Relaxed crystal structures

DyRh3B2 (P6/mmm), relaxed in r2SCAN:
{"group": "P6/mmm", "cell": {"a": 5.385, "c": 3.112}, "sites": [["Dy", "1a", 0, 0, 0], ["Rh", "3g", 0.5, 0, 0.5], ["B", "2c", "1/3", "2/3", 0]]}

DyOs3B2 (P6/mmm), relaxed in r2SCAN:
{"group": "P6/mmm", "cell": {"a": 5.514, "c": 3.025}, "sites": [["Dy", "1a", 0, 0, 0], ["Os", "3g", 0.5, 0, 0.5], ["B", "2c", "1/3", "2/3", 0]]}

DyPd2Ga3 (P6/mmm), relaxed in r2SCAN:
{"group": "P6/mmm", "cell": {"a": 5.288, "c": 4.256}, "sites": [["Dy", "1a", 0, 0, 0], ["Ga", "3g", 0.5, 0, 0.5], ["Pd", "2c", "1/3", "2/3", 0]]}

DyIr3Be2 (P6/mmm), relaxed in r2SCAN:
{"group": "P6/mmm", "cell": {"a": 5.393, "c": 3.412}, "sites": [["Dy", "1a", 0, 0, 0], ["Ir", "3g", 0.5, 0, 0.5], ["Be", "2c", "1/3", "2/3", 0]]}

DyPt3Be2 (P6/mmm), relaxed in r2SCAN:
{"group": "P6/mmm", "cell": {"a": 5.423, "c": 3.493}, "sites": [["Dy", "1a", 0, 0, 0], ["Pt", "3g", 0.5, 0, 0.5], ["Be", "2c", "1/3", "2/3", 0]]}

DyPd3Be2 (P6/mmm), relaxed in r2SCAN:
{"group": "P6/mmm", "cell": {"a": 5.424, "c": 3.48}, "sites": [["Dy", "1a", 0, 0, 0], ["Pd", "3g", 0.5, 0, 0.5], ["Be", "2c", "1/3", "2/3", 0]]}

DyIr2Be3 (P6/mmm), relaxed in r2SCAN:
{"group": "P6/mmm", "cell": {"a": 5.139, "c": 3.617}, "sites": [["Dy", "1a", 0, 0, 0], ["Be", "3g", 0.5, 0, 0.5], ["Ir", "2c", "1/3", "2/3", 0]]}

DyPt2Be3 (P6/mmm), relaxed in r2SCAN:
{"group": "P6/mmm", "cell": {"a": 5.12, "c": 3.741}, "sites": [["Dy", "1a", 0, 0, 0], ["Be", "3g", 0.5, 0, 0.5], ["Pt", "2c", "1/3", "2/3", 0]]}

DyCo3B2 (P6/mmm), relaxed in r2SCAN:
{"group": "P6/mmm", "cell": {"a": 5.018, "c": 2.93}, "sites": [["Dy", "1a", 0, 0, 0], ["Co", "3g", 0.5, 0, 0.5], ["B", "2c", "1/3", "2/3", 0]]}

DyIr2Ga3 (P6/mmm), relaxed in PBEsol:
{"group": "P6/mmm", "cell": {"a": 5.326, "c": 4.103}, "sites": [["Dy", "1a", 0, 0, 0], ["Ga", "3g", 0.5, 0, 0.5], ["Ir", "2c", "1/3", "2/3", 0]]}

DyPt2Ga3 (P6/mmm), relaxed in r2SCAN:
{"group": "P6/mmm", "cell": {"a": 5.33, "c": 4.231}, "sites": [["Dy", "1a", 0, 0, 0], ["Ga", "3g", 0.5, 0, 0.5], ["Pt", "2c", "1/3", "2/3", 0]]}
